Relaxed structures: amorphous Zr13Te87 oxide

A learned potential made each cell by melting and quenching, and DFT then relaxed it at 0 K.

A cell of the glass, with its volume free (O66Te29Zr4), relaxed in r2SCAN+rVV10:
99
Lattice="11.6825 0 0 0 11.6825 0 0 0 11.6825" pbc="T T T"
Te 9.329 6.426 0.413
O 10.689 10.204 0.404
O 4.501 11.412 0.418
Te 3.873 4.351 1.043
Te 6.447 9.245 1.174
O 10.93 7.396 1.253
O 8.956 2.827 1.41
O 1.259 9.24 1.383
Zr 3.167 10.259 1.445
O 7.121 7.542 1.588
Te 6.53 2.615 1.68
O 2.141 4.161 1.724
O 4.509 5.886 1.852
O 4.764 9.035 1.944
Te 1.079 1.901 1.958
O 8.841 5.636 2.052
O 4.586 2.957 2.156
O 6.635 0.882 2.311
O 11.456 3.385 2.3
O 1.656 6.729 2.459
O 2.004 0.127 2.559
O 11.184 1.004 2.581
Te 0.291 7.945 2.742
Zr 9.856 2.553 3.418
Te 7.599 6.346 3.403
O 2.569 9.552 3.532
O 4.285 11.515 3.452
O 1.847 2.459 3.676
Te 3.513 6.947 3.699
Te 10.431 10.896 3.736
O 8.555 7.946 3.782
Te 1.462 4.382 3.864
O 11.236 6.499 3.963
O 6.653 10.165 4.039
O 3.277 5.014 4.093
O 7.95 3.119 4.209
O 9.421 0.721 4.261
Te 5.874 0.163 4.421
Te 2.393 11.198 4.384
O 8.957 5.386 4.549
O 5.142 6.926 4.718
O 0.369 11.085 4.738
O 10.882 3.176 5.021
O 9.71 9.819 5.139
O 2.251 7.147 5.224
Te 10.052 6.694 5.396
Zr 7.779 9.17 5.481
O 7.389 7.045 5.731
O 1.569 3.95 5.902
Te 7.338 3.195 6.018
O 4.898 11.443 6.101
O 6.179 4.666 6.187
O 7.674 11.202 6.243
O 11.001 5.474 6.503
O 0.196 8.288 6.451
O 2.984 9.447 6.5
Te 5.74 6.806 6.63
O 5.899 8.798 6.639
Te 11.565 3.689 6.752
Te 2.021 7.904 7.03
O 8.726 3.736 7.137
O 8.678 8.702 7.354
Te 3.888 3.103 7.569
Zr 4.615 10.141 7.653
Te 11.159 9.615 7.824
Te 7.49 0.347 7.892
O 2.402 1.994 7.971
O 0.853 4.966 8.37
O 6.879 6.745 8.42
O 5.25 2.242 8.451
O 1.243 9.359 8.456
O 6.449 10.68 8.65
O 9.124 11.528 8.661
O 4.241 8.416 8.84
O 3.558 4.426 8.96
O 9.244 6.001 8.991
Te 8.439 7.831 8.991
O 10.475 8.318 9.07
O 3.878 11.306 9.204
Te 7.875 4.662 9.414
Te 1.825 0.928 9.64
O 11.219 10.854 9.745
Te 1.869 4.863 9.888
O 9.07 3.255 10.025
O 2.379 6.673 10.039
O 0.796 2.328 10.253
Te 4.97 0.656 10.511
Te 4.239 7.679 10.552
Te 9.51 10.948 10.649
O 3.338 1.701 10.655
O 5.956 8.806 11.076
O 7.695 5.382 11.163
Te 0.647 9.562 11.238
O 9.447 0.965 11.341
O 3.17 8.935 11.398
O 1.686 11.156 11.493
O 6.032 2.326 11.577
Te 10.158 2.943 11.619
O 10.445 4.97 11.666

A cell of the glass, with its volume free (O68Te29Zr5), relaxed in r2SCAN+rVV10:
102
Lattice="11.8325 0 0 0 11.8325 0 0 0 11.8325" pbc="T T T"
O 11.416 4.794 0.085
Te 2.23 9.629 0.072
O 3.649 1.892 0.224
O 0.876 7.295 0.184
Te 11.353 11.608 0.45
O 9.95 8.608 0.485
Zr 10.705 6.77 0.627
O 4.986 9.543 0.714
O 7.864 10.387 0.742
Te 4.485 0.288 0.913
O 8.069 2.484 1.062
Zr 0.416 3.152 1.236
O 3.444 7.03 1.274
O 10.537 1.932 1.415
Te 6.567 9.086 1.55
O 1.885 5.148 1.736
O 9.267 5.638 1.653
O 1.676 10.021 1.811
O 5.468 1.815 2.11
O 4.295 4.457 2.361
O 1.753 2.263 2.526
O 3.519 11.812 2.469
Te 9.134 1.766 2.67
O 11.249 6.839 2.712
O 6.439 10.739 2.71
O 11.438 4.129 2.903
Te 3.328 6.051 2.918
Te 11.478 8.916 3.224
Te 5.437 3.214 3.3
Te 10.042 5.291 3.32
O 8.849 3.455 3.417
O 5.225 6.87 3.369
O 1.426 8.437 3.819
Zr 2.346 10.559 3.76
O 10.788 1.372 3.909
O 0.186 10.692 3.946
O 4.255 9.819 4.161
Te 2.043 2.357 4.348
O 3.975 2.54 4.383
Te 5.64 11.07 4.421
O 6.889 5.118 4.645
O 7.823 7.64 4.668
O 2.092 0.562 4.757
O 10.557 8.49 4.808
O 9.312 10.916 4.803
Te 6.141 6.799 5.071
Te 10.771 0.156 5.357
O 6.789 9.988 5.415
O 4.08 5.288 5.608
Zr 8.772 9.134 5.743
O 6.713 2.757 5.76
O 2.129 9.859 5.881
Te 8.125 4.017 6.021
O 9.534 1.449 6.221
Te 1.345 8.201 6.167
O 4.478 11.499 6.377
O 1.413 5.342 6.6
O 3.012 7.514 6.904
O 7.517 5.614 7.021
Te 5.388 2.109 7.24
Te 3.229 5.571 7.215
O 9.949 7.832 7.216
O 10.076 10.428 7.296
Te 0.26 3.753 7.365
O 1.788 2.756 7.484
O 7.622 8.914 7.647
O 8.409 3.214 7.802
O 0.712 8.905 7.938
Te 3.49 11.107 7.891
O 5.521 3.797 8.026
Te 6.738 10.532 8.093
O 6.718 1.25 8.199
Te 9.229 1.552 8.221
O 9.879 5.302 8.254
Te 10.698 9.059 8.412
O 10.968 2.335 8.486
O 4.886 9.887 8.529
O 4.087 0.847 8.744
Te 8.322 6.313 8.658
O 5.315 6.39 8.767
O 0.384 4.63 9.134
O 7.639 5.031 9.839
O 7.177 10.61 9.905
O 3.714 3.681 9.982
Zr 5.649 4.43 9.978
Te 10.497 4.541 10.099
O 8.857 2.236 10.215
O 3.099 7.436 10.319
Te 4.995 7.523 10.259
Te 2.616 2.255 10.468
O 10.081 6.401 10.479
O 6.224 2.796 10.969
Te 8.644 9.444 11.093
O 9.925 11.433 11.085
O 0.591 10.327 11.168
Te 7.549 1.541 11.347
O 5.155 5.943 11.313
O 1.653 3.474 11.502
O 3.088 11.29 11.538
O 7.296 8.146 11.588
O 0.51 1.265 11.738
Te 2.27 6.016 11.795

A cell of the glass, with its volume free (O66Te29Zr4), relaxed in r2SCAN+rVV10:
99
Lattice="11.5656 0 0 0 11.5656 0 0 0 11.5656" pbc="T T T"
O 9.099 1.972 0.281
O 0.437 7.848 0.387
Te 7.94 3.492 0.59
O 11.469 3.296 0.654
O 5.446 11.423 0.77
Te 7.243 11.084 0.92
Te 7.885 7.622 0.996
O 6.311 6.404 1.065
O 9.483 9.207 1.097
Te 4.399 6.588 1.215
O 6.801 9.168 1.203
Te 11.334 9.319 1.357
Te 10.731 1.813 1.523
O 2.955 9.405 1.453
O 7.073 2.181 1.888
O 1.889 6.073 2.175
O 2.461 0.467 2.436
Te 11.367 5.961 2.509
O 4.394 5.207 2.679
O 9.654 2.683 2.788
O 11.215 7.849 2.83
Te 3.724 10.407 2.877
O 0.685 2.363 2.982
O 9.334 5.888 3.144
O 4.834 8.662 3.326
Te 6.113 2.451 3.518
O 7.27 7.534 3.635
Te 2.679 5.121 3.666
O 9.545 0.199 3.919
O 6.284 0.628 3.875
Te 1.61 1.1 4.036
O 2.35 9.992 4.069
O 0.468 5.555 4.205
O 7.728 3.016 4.416
O 3.342 1.972 4.487
Te 9.463 9.813 4.567
Te 9.374 1.986 4.743
O 11.411 9.918 4.742
Te 8.429 6.042 4.77
O 3.115 6.556 4.821
Te 5.981 8.368 4.773
O 7.061 9.963 4.941
Te 1.152 8.488 5.084
O 9.189 7.623 5.509
O 9.739 4.774 5.586
O 5.558 2.152 5.749
O 4.041 4.378 5.805
O 4.65 10.304 5.8
O 1.315 2.77 5.871
Zr 6.297 0.137 5.981
O 8.247 0.988 6.055
Te 3.784 2.515 6.344
O 9.379 10.015 6.428
O 0.001 7.787 6.518
O 2.359 0.367 6.602
O 10.919 0.826 6.569
O 2.154 9.126 6.578
Te 11.218 5.182 6.804
Te 3.445 5.895 7.001
O 4.968 6.892 7.165
Te 3.402 10.51 7.256
Te 0.628 1.92 7.42
O 10.815 3.368 7.536
O 4.906 0.496 7.574
Zr 9.872 8.113 7.649
Zr 9.306 0.177 7.836
O 9.914 6.04 7.846
O 7.233 11.125 7.939
O 7.862 7.742 7.977
O 3.77 4.66 8.44
O 6.225 3.182 8.548
Te 8.036 3.648 8.495
O 8.551 1.857 8.707
O 0.653 5.234 8.839
O 9.994 9.974 8.784
O 10.917 0.703 9.184
Te 6.478 7.555 9.22
O 11.323 7.971 9.32
Te 6.091 0.224 9.355
O 6.39 5.703 9.469
O 5.165 10.164 9.457
Te 0.232 10.57 9.468
O 1.996 0.449 10.013
Zr 5.004 4.176 9.96
O 2.22 9.019 10.132
O 4.048 2.28 10.21
O 1.641 3.317 10.191
Te 11.378 3.998 10.173
O 8.631 4.144 10.246
Te 1.019 6.994 10.255
O 7.559 11.022 10.612
O 7.852 7.738 10.653
Te 2.496 1.855 11.117
O 4.592 8.069 11.094
Te 3.694 9.719 11.068
O 6.367 3.22 11.24
O 11.408 5.629 11.158
O 11.396 10.562 11.289
O 4.117 5.295 11.447

A cell of the glass, with its volume free (O66Te29Zr4), relaxed in r2SCAN+rVV10:
99
Lattice="11.4916 0 0 0 11.4916 0 0 0 11.4916" pbc="T T T"
O 8.918 6.226 0.015
O 3.016 9.29 0.169
Te 1.265 8.326 0.359
O 7.13 0.595 0.638
O 4.697 7.403 0.636
Te 7.131 6.311 0.737
Te 10.652 5.442 0.779
Te 10.628 1.37 1.049
Te 7.264 10.023 1.01
O 1.178 4.72 1.116
O 0.994 1.368 1.194
O 11.253 7.197 1.225
Te 3.021 4.93 1.333
O 0.587 9.819 1.279
Te 5.796 1.641 1.515
O 3.367 3.085 1.517
O 7.416 7.989 1.51
O 4.259 0.591 1.792
O 2.262 7.544 1.837
Te 4.009 8.43 2.129
O 7.393 5.135 2.181
O 10.253 2.552 2.465
Zr 2.538 1.564 2.587
O 10.353 11.342 2.572
O 4.606 6.873 3.107
O 6.418 0.364 3.282
Te 0.099 10.153 3.284
O 10.709 4.96 3.395
O 1.531 11.365 3.484
O 1.322 2.94 3.593
O 7.549 2.865 3.838
O 9.962 7.365 3.866
O 2.845 8.836 4.003
O 8.114 9.762 4.019
Te 8.045 0.249 4.219
Te 11.092 3.229 4.217
Te 7.694 4.663 4.219
Te 0.113 6.525 4.239
O 3.737 1.942 4.322
O 5.741 4.885 4.426
O 7.199 7.144 4.733
O 3.199 5.393 4.963
Te 4.876 6.494 5.015
Te 3.277 10.367 5.039
O 10.633 10.711 5.227
Te 8.544 8.324 5.285
O 0.566 4.81 5.417
Te 5.181 2.119 5.529
O 7.213 0.155 5.872
O 0.323 1.638 5.915
O 4.646 9.455 5.978
Te 2.432 4.05 6.13
O 0.067 7.339 6.062
O 7.429 4.237 6.299
O 1.929 10.06 6.322
O 4.317 3.413 6.632
O 4.76 0.651 6.662
O 9.732 5.498 6.725
O 7.308 8.989 6.65
Te 11.349 0.081 6.754
Zr 6.06 10.469 7.134
Te 8.983 3.831 7.321
O 9.553 0.741 7.447
O 5.048 6.227 7.37
O 2.431 5.215 7.607
Te 11.198 6.476 7.74
Te 2.575 8.34 7.81
Te 6.607 7.165 8.238
O 2.463 0.831 8.349
O 9.72 7.516 8.282
O 11.014 3.568 8.444
O 0.792 8.274 8.415
O 5.551 8.77 8.463
O 7.153 11.109 8.742
O 7.675 2.168 8.846
O 8.319 4.691 8.932
O 9.727 10.057 8.871
Zr 4.015 5.241 9.044
O 3.205 9.719 8.966
O 5.711 4 9.079
Te 8.812 0.318 9.188
O 3.206 3.24 9.234
O 3.128 7.196 9.348
Te 4.184 1.691 9.398
O 5.625 6.628 9.821
O 7.707 8.112 9.835
Te 1.669 11.458 9.806
O 0.263 1.259 9.942
Te 0.424 3.443 10.04
Te 9.504 8.529 10.01
Te 7.181 3.508 10.063
Zr 4.543 8.521 10.369
O 11.264 5.431 10.452
O 3.099 0.815 10.793
O 5.399 2.238 11.035
O 3.46 5.104 11.026
O 10.481 3.047 11.292
O 5.858 9.797 11.285
O 8.742 10.041 11.326

A cell of the glass, with its volume free (O68Te29Zr5), relaxed in r2SCAN+rVV10:
102
Lattice="11.6766 0 0 0 11.6766 0 0 0 11.6766" pbc="T T T"
O 4.265 2.488 0.222
O 5.701 8.84 0.302
O 5.284 5.031 0.4
O 8.63 6.564 0.647
O 10.513 11.03 0.761
Te 5.611 1.269 1.014
Te 1.314 9.474 1.005
O 1.628 7.585 1.067
O 1.082 0.351 1.188
O 2.405 4.952 1.434
Te 10.407 5.841 1.62
O 8.506 9.148 1.647
O 3.071 9.898 1.607
Te 1.885 1.983 1.677
Te 4.877 8.152 1.8
Te 8.942 2.382 1.929
O 10.779 2.076 1.998
O 6.081 2.732 2.132
Te 6.13 4.97 2.097
O 3.475 1.078 2.217
O 9.335 4.471 2.248
O 6.359 7.034 2.272
O 8.891 0.467 2.623
Zr 11.198 0.035 2.724
O 0.139 5.263 3.025
O 5.326 9.549 2.968
O 9.983 7.098 3.086
Te 2.035 5.554 3.173
O 4.695 5.109 3.288
O 1.119 1.581 3.376
Te 9.006 8.712 3.402
O 10.474 9.821 3.375
Zr 3.709 10.848 3.43
O 5.434 0.411 3.766
O 8.499 2.611 3.846
O 1.308 10.78 3.833
O 2.036 3.862 4.111
O 10.558 0.835 4.573
Te 4.705 2.037 4.579
Te 8.684 0.852 4.685
Te 0.295 2.966 4.737
O 3.261 9.361 4.708
O 3.446 0.611 5.099
Te 5.207 6.876 5.32
Te 1.361 9.481 5.289
O 3.489 6.133 5.641
O 0.88 6.372 5.576
O 6.217 1.935 5.799
O 1.008 1.688 5.929
O 7.608 9.774 6.08
O 11.101 10.243 6.119
O 8.848 2.021 6.316
O 3.625 2.782 6.348
O 6.163 5.677 6.302
Te 10.727 5.74 6.278
Te 7.497 3.391 6.365
O 0.182 4.05 6.409
O 10.019 7.706 6.414
Te 5.854 10.126 6.462
O 5.337 8.24 6.749
O 1.944 10.395 6.838
Te 2.602 1.281 6.897
Te 2.1 6.102 7.043
O 2.325 7.916 7.247
Te 10.146 9.359 7.428
O 9.141 4.867 7.573
O 11.655 6.119 7.911
O 7.161 3.14 8.154
O 5.995 10.602 8.271
Te 7.644 7.076 8.369
O 11.602 8.872 8.613
O 1.456 1.89 8.661
Zr 2.1 9.295 8.822
O 10.403 2.767 8.86
O 2.888 11.247 8.95
O 9.297 7.609 9.196
O 4.149 2.048 9.365
Te 0.456 3.34 9.439
Te 8.856 4.095 9.382
O 7.424 5.594 9.503
O 6.702 8.172 9.526
O 3.873 8.815 9.551
O 9.572 11.08 9.701
Zr 11.292 6.961 9.845
O 1.667 7.355 9.789
Te 7.912 0.618 9.995
O 10.214 5.209 10.132
Zr 5.475 9.73 10.126
Te 3.044 0.789 10.323
O 3.112 4.443 10.316
Te 4.829 3.664 10.435
Te 10.9 0.263 10.85
O 1.514 9.914 10.885
O 7.191 10.882 10.934
O 4.557 11.528 11.008
O 0.337 2.467 11.085
O 0.718 5.586 11.145
O 9.306 1.378 11.185
O 6.742 1.893 11.215
Te 2.455 6.243 11.37
O 10.63 8.133 11.485
Te 8.719 8.291 11.578

A cell of the glass, with its volume free (O66Te29Zr4), relaxed in r2SCAN+rVV10:
99
Lattice="11.623 0 0 0 11.623 0 0 0 11.623" pbc="T T T"
Te 3.859 2.658 0.147
Te 2.602 5.678 0.143
O 6.216 1.152 0.228
Te 9.145 8.137 0.489
Te 7.289 4.906 0.591
Te 2.426 9.179 0.708
O 8.537 3.341 0.838
O 10.796 7.13 0.798
Te 10.778 5.175 0.917
O 5.842 9.554 0.868
Te 0.743 1.123 1.009
O 9.942 9.731 1.029
Te 7.88 1.574 1.227
O 3.584 4.275 1.232
O 3.196 10.774 1.24
O 1.116 5.524 1.313
O 3.732 8.006 1.718
O 3.698 1.733 1.787
O 0.932 2.821 1.836
O 6.432 2.871 2.115
O 10.826 0.492 2.255
O 8.342 6.783 2.523
Te 5.396 8.349 2.54
Te 10.914 10.312 2.89
Zr 3.635 0.1 3.036
O 4.929 9.935 3.441
O 9.089 10.399 3.467
Te 1.71 3.271 3.628
O 1.999 10.463 3.604
O 5.474 0.775 3.775
Te 5.504 2.935 3.759
O 5.962 4.951 3.834
O 2.045 1.434 3.879
O 11.476 3.537 3.978
O 4.526 7.295 4.024
O 9.635 5.158 4.242
Te 8.394 6.626 4.353
O 9.719 7.964 4.634
O 11.32 10.687 4.814
O 6.956 2.723 4.924
O 7.152 9.183 4.962
O 3.69 4.722 5.208
O 0.526 5.975 5.163
Te 5.072 6.005 5.275
Zr 5.695 10.816 5.319
O 3.679 11.418 5.263
Te 8.816 9.987 5.371
Te 1.732 10.952 5.409
O 7.692 11.604 5.441
Te 10.818 4.477 5.611
O 9.802 2.004 5.815
O 1.537 3.311 5.854
Te 11.575 7.516 6.159
O 2.069 9.245 6.195
Zr 7.832 1.844 6.441
O 3.504 6.928 6.396
O 4.251 2.764 6.701
O 8.581 4.166 6.651
O 4.991 9.409 6.684
O 5.86 0.696 6.942
O 10.259 6.352 6.869
Te 2.789 4.042 7.05
Te 10.86 1.199 7.201
Te 3.626 8.407 7.49
O 9.251 0.386 7.75
O 1.036 7.21 7.761
Te 4.194 1.22 7.858
O 8.69 9.212 7.879
O 2.308 2.571 8.324
O 6.902 5.473 8.269
O 7.531 2.62 8.364
O 10.784 2.658 8.394
Te 8.415 4.261 8.51
O 0.763 4.665 8.503
O 11.413 9.757 8.512
O 5.019 7.316 8.636
O 0.581 0.665 9.161
Te 0.088 6.264 9.211
O 4.979 2.001 9.329
Te 9.465 10.051 9.284
Te 1.334 10.587 9.253
Te 5.479 5.695 9.544
Zr 0.802 2.876 9.783
Te 6.838 0.588 10.078
O 5.064 11.096 10.136
O 1.516 6.77 10.349
O 9.667 8.342 10.266
O 7.44 10.309 10.46
O 6.747 4.107 10.589
O 2.464 4.189 10.602
Te 5.582 9.323 10.64
O 11.297 4.637 10.802
O 3.489 8.985 10.786
O 6.258 6.589 11.023
O 8.536 1.068 11.098
O 2.246 1.78 11.144
O 1.032 10.298 11.073
O 11.293 1.953 11.372
O 8.913 5.688 11.56
